Relaxed point defects in Sr2Sc2O5 (C2/m)

Each is one defect in a periodic cell, named by the atoms that it adds and removes. Nearby atoms may have rearranged, and its site needn't be the most stable one. Unless it was free, the lattice is the bulk crystal's, which may come from another functional.

One interstitial H atom (HO40Sc16Sr16, charge +1), loosely relaxed in HSE06:
73
Lattice="2.4216 8.2987 -5.5996 2.4216 -8.2987 -5.5996 -9.0639 0 -5.4594" pbc="T T T"
O -4.194 -0.003 -16.632
H -5.023 -0.003 -13.873
O -4.04 -0.004 -13.584
Sr -1.462 -0.003 -12.838
Sc -4.662 -4.142 -11.827
Sc -4.663 4.138 -11.828
Sc -4.736 -0.003 -11.637
O 1.102 -0.002 -11.585
O -4.593 -6.216 -11.513
O -4.592 6.212 -11.515
O -4.617 -2.065 -11.429
O -4.617 2.06 -11.431
O -6.638 -4.153 -11.065
O -0.901 -2.067 -11.131
O -0.901 2.062 -11.13
O -6.638 4.149 -11.064
O -6.647 -0.002 -11.006
O -2.921 -4.153 -10.7
O -2.926 -0.002 -10.68
O -2.921 4.149 -10.702
Sc 2.917 -0.002 -10.576
Sc -2.847 -6.235 -10.357
Sc -2.847 6.23 -10.357
Sc -2.851 -2.091 -10.331
Sc -2.85 2.086 -10.331
Sr -6.081 -6.155 -9.415
Sr -0.337 -4.122 -9.409
Sr -0.319 -0.002 -9.434
Sr -0.336 4.117 -9.408
Sr -6.08 6.149 -9.416
Sr -6.091 -2.11 -9.268
Sr -6.09 2.106 -9.27
O 2.06 -4.11 -8.684
O 2.471 -0.002 -8.651
O 2.062 4.105 -8.683
O -3.734 -6.269 -8.605
O -3.664 -2.092 -8.57
O -3.664 2.088 -8.571
O -3.733 6.264 -8.606
O -0.558 -6.206 -8.112
O -0.472 -2.021 -8.063
O -0.471 2.016 -8.063
O -0.557 6.201 -8.112
O -6.263 -4.189 -7.99
O -6.259 -0.002 -8.013
O -6.264 4.184 -7.989
Sr 1.859 -6.186 -7.395
Sr 1.859 6.181 -7.395
Sr -3.869 -4.168 -7.258
Sr 1.886 -2.098 -7.303
Sr -3.867 -0.002 -7.259
Sr 1.887 2.092 -7.302
Sr -3.869 4.163 -7.258
Sc -1.369 -6.215 -6.348
Sc -1.36 -2.062 -6.314
Sc -7.088 -0.002 -6.256
Sc -1.359 2.058 -6.314
Sc -1.369 6.211 -6.348
O -1.302 -4.144 -5.976
O -1.302 4.14 -5.977
O -1.292 -0.002 -5.916
O -3.319 -2.076 -5.54
O -3.319 2.07 -5.54
O 0.391 -6.228 -5.264
O 0.391 6.223 -5.263
O 0.381 -2.08 -5.157
O 0.381 2.076 -5.157
O -5.346 -0.002 -5.133
Sc 0.443 -4.158 -4.856
Sc 0.443 4.153 -4.856
Sc 0.447 -0.002 -4.79
Sr -2.774 -0.003 -3.806
O -0.373 -0.002 -3.028

One interstitial H atom (HO40Sc16Sr16, atomic moments summing to 0.5 μB), relaxed in HSE06:
73
Lattice="2.4216 8.2987 -5.5996 2.4216 -8.2987 -5.5996 -9.0639 0 -5.4594" pbc="T T T"
H -4.712 0.013 -13.88
O -3.747 0.02 -13.61
Sr -1.43 0.027 -12.897
Sc -4.682 -4.159 -11.873
Sc -4.682 4.153 -11.815
O -4.632 -2.084 -11.553
Sc -4.778 0.003 -11.635
O -4.636 -6.227 -11.481
O 1.072 0 -11.49
O -4.632 2.074 -11.46
O -4.629 6.211 -11.419
O 4.821 -0.007 -11.195
O -0.896 -2.139 -11.096
O -0.895 2.138 -11.138
O -2.961 -4.15 -10.751
O -2.744 0.002 -10.779
O -2.945 4.146 -10.692
Sc 2.913 -0.007 -10.506
Sc -2.87 -6.207 -10.364
Sc -2.881 -2.066 -10.399
Sc -2.86 2.06 -10.364
Sc -2.859 6.211 -10.323
Sr -0.458 -0.022 -9.469
Sr -6.088 -6.104 -9.374
Sr -0.343 -4.122 -9.396
Sr -0.347 4.126 -9.4
Sr -6.073 -2.023 -9.336
Sr -6.073 1.989 -9.301
Sr -6.085 6.119 -9.342
O 2.08 -4.143 -8.671
O 2.035 4.138 -8.675
O -3.729 -6.192 -8.611
O -3.523 -2.119 -8.563
O -3.711 6.217 -8.564
O 2.737 -0.008 -8.547
O -3.534 2.07 -8.537
O -0.575 -6.228 -8.076
O -0.396 -2.015 -8.062
O -0.415 2.001 -8.089
O -0.585 6.238 -8.098
O -6.28 -4.108 -7.985
O -6.239 4.09 -8.022
O -6.363 -0.037 -7.939
Sr 1.84 -6.226 -7.376
Sr 1.836 6.22 -7.386
Sr 1.908 -2.077 -7.302
Sr -3.915 -0.033 -7.301
Sr 1.897 2.077 -7.313
Sr -3.89 -4.149 -7.237
Sr -3.877 4.135 -7.245
Sc -1.374 -2.072 -6.36
Sc -1.386 2.061 -6.378
Sc -1.368 -6.208 -6.3
Sc -1.382 6.209 -6.32
Sc -7.111 -0.013 -6.165
O -1.291 -4.137 -5.988
O -1.36 -0.004 -5.989
O -1.3 4.134 -6.011
O 2.413 -4.135 -5.601
O 2.308 0.001 -5.579
O 2.402 4.136 -5.616
O -3.342 -2.094 -5.545
O -3.336 2.094 -5.523
O 0.384 -6.222 -5.204
O 0.342 -2.072 -5.163
O 0.333 2.07 -5.193
O 0.369 6.216 -5.227
O -5.348 -0.001 -5.071
Sc 0.438 4.125 -4.863
Sc 0.437 -4.128 -4.842
Sc 0.375 0.001 -4.838
Sr -2.807 0.013 -3.848
O -0.456 0.007 -3.071

One interstitial H atom (HO40Sc16Sr16, charge -1), relaxed in HSE06:
73
Lattice="2.4216 8.2987 -5.5996 2.4216 -8.2987 -5.5996 -9.0639 0 -5.4594" pbc="T T T"
H -2.345 -0.006 -15.117
O -4.116 0.002 -13.421
Sr -1.555 0 -12.85
O 1.012 0.008 -11.89
Sc -4.668 -4.127 -11.697
Sc -4.669 4.146 -11.712
Sc -4.715 0.007 -11.612
O -4.581 -6.197 -11.285
O -4.646 -2.074 -11.274
O -4.648 2.092 -11.294
O -4.589 6.217 -11.304
O -0.976 -2.056 -11.116
O -0.971 2.079 -11.109
Sc 2.724 0.013 -10.698
O -2.936 -4.144 -10.558
O -2.942 4.165 -10.576
O -2.943 0.011 -10.528
Sc -2.766 6.248 -10.252
Sc -2.757 -6.229 -10.243
Sc -2.865 -2.076 -10.21
Sc -2.871 2.098 -10.222
Sr -0.373 0.016 -9.569
Sr -0.298 -4.09 -9.472
Sr -0.295 4.114 -9.471
Sr -6.257 6.369 -9.357
Sr -6.245 -6.353 -9.349
Sr -6.154 -2.102 -9.211
Sr -6.159 2.129 -9.221
O 1.967 0.017 -8.889
O 2.116 -4.06 -8.791
O 2.128 4.077 -8.795
O -3.751 -2.087 -8.464
O -3.767 2.119 -8.485
O -3.058 -6.21 -8.286
O -3.035 6.219 -8.291
O -0.272 -6.178 -8.217
O -0.57 -2.018 -8.165
O -0.57 2.045 -8.155
O -0.254 6.189 -8.199
O -6.26 -4.235 -7.893
O -6.326 0.016 -7.857
O -6.269 4.257 -7.883
Sr 1.937 -6.217 -7.434
Sr 1.856 -2.005 -7.439
Sr 1.857 2.027 -7.433
Sr 1.949 6.234 -7.427
Sr -3.914 -4.146 -7.171
Sr -3.912 0.022 -7.248
Sr -3.917 4.164 -7.171
Sc -1.491 -6.207 -6.679
Sc -1.486 6.224 -6.674
Sc -1.415 -2.071 -6.41
Sc -1.409 2.093 -6.398
O -1.36 -4.157 -6.153
O -1.357 4.179 -6.138
Sc -7.066 0.013 -5.988
O -1.394 0.01 -6.018
O 2.399 -4.174 -5.609
O 2.359 0.007 -5.624
O 2.4 4.189 -5.606
O -3.332 -2.164 -5.528
O -3.335 2.185 -5.549
O 0.317 -6.232 -5.389
O 0.328 6.255 -5.37
O 0.339 -2.083 -5.319
O 0.344 2.102 -5.307
O -5.109 0.011 -5.116
Sc 0.397 -4.202 -5.017
Sc 0.397 4.223 -5.008
Sc 0.39 0.007 -4.948
Sr -2.737 -0.002 -3.81
O -0.327 0.006 -3.174
O -0.103 0.015 -0.098

One interstitial H atom (HO10Sc4Sr4, net moment 1 μB), relaxed in r2SCAN with the lattice free:
19
Lattice="-5.9185 -2.0615 -0.0699 -3.5697 2.0689 -5.5738 2.3457 -4.1084 -5.4903" pbc="T T T"
Sc -3.02 -2.08 -10.349
O -4.366 -2.146 -8.602
O -1.948 -2.12 -8.405
H -3.403 -2.124 -8.266
Sr -4.039 0.076 -7.392
Sr -3.817 -4.292 -7.307
Sc -1.371 -2.141 -6.396
Sc -7.249 -0.005 -6.341
O -7.145 -2.124 -6.153
O -1.327 -4.143 -5.842
O -9.302 -0.075 -5.778
O -3.367 -2.088 -5.63
O -5.457 -0.011 -5.289
O 0.481 -2.128 -5.171
Sc -5.407 -2.113 -5.025
Sr -2.805 -0.007 -3.929
Sr -2.986 -4.103 -3.843
O -6.255 -2.096 -3.285
O -2.981 -1.994 -2.554

One Sr vacancy (O40Sc16Sr15), relaxed in r2SCAN:
71
Lattice="2.4216 8.2987 -5.5996 0 -16.5973 0 -9.0639 0 -5.4594" pbc="T T T"
O -6.435 -8.299 -10.614
Sr -5.97 -6.129 -9.491
Sr -5.97 6.129 -9.491
Sr -6.007 -2.097 -9.422
Sr -6.007 2.097 -9.422
O -3.627 -5.759 -9.007
O -3.627 5.759 -9.007
O -3.552 -2.296 -8.939
O -3.552 2.296 -8.939
O -7.074 -4.162 -8.495
O -7.074 4.162 -8.495
O -5.941 0 -8.139
Sr -3.701 0 -7.416
Sr -3.485 -4.114 -7.251
Sr -3.485 4.114 -7.251
Sc -7.21 0 -6.578
Sc -7.251 -12.431 -6.549
Sc -7.251 -4.166 -6.549
Sc -7.385 -8.299 -6.397
O -5.186 -8.299 -6.326
O -7.152 -10.347 -6.201
O -7.152 -6.25 -6.201
O -7.153 -2.088 -6.229
O -7.153 2.088 -6.229
Sc -1.304 -10.32 -6.051
Sc -1.304 -6.277 -6.051
O -1.146 -4.122 -6.04
O -1.146 4.122 -6.04
Sc -1.295 -2.015 -5.947
Sc -1.295 2.015 -5.947
O -5.372 -12.424 -5.787
O -5.372 -4.173 -5.787
O -3.349 -2.068 -5.633
O -3.349 2.068 -5.633
O 2.366 0 -5.508
O -1.238 -8.299 -5.425
O -3.266 -10.522 -5.312
O -3.266 -6.075 -5.312
O -5.42 0 -5.306
O -1.326 0 -5.251
Sc -5.315 -10.432 -5.179
Sc -5.315 -6.166 -5.179
Sc -5.378 -2.122 -5.149
Sc -5.378 2.122 -5.149
O 0.52 -6.236 -5.038
O 0.52 6.236 -5.038
O -5.635 -8.299 -4.891
O 0.463 -2.075 -4.816
O 0.463 2.075 -4.816
Sc 0.681 -8.299 -4.653
Sc 0.497 -4.176 -4.567
Sc 0.497 4.176 -4.567
Sc 0.539 0 -4.448
Sr -3.125 -8.299 -3.907
Sr -3.325 0 -3.702
Sr -3.115 -12.34 -3.48
Sr -3.115 -4.257 -3.48
O -0.844 -12.33 -3.103
O -0.844 -4.267 -3.103
O 0.693 -8.299 -2.676
O 0.245 0 -2.499
O -3.037 -14.662 -2.276
O -3.037 -1.935 -2.276
O -3.03 -10.04 -2.145
O -3.03 -6.557 -2.145
Sr -0.653 -14.374 -1.78
Sr -0.653 -2.223 -1.78
Sr -0.657 -10.402 -1.66
Sr -0.657 -6.195 -1.66
O -0.01 -12.421 -0.179
O -0.01 -4.176 -0.179
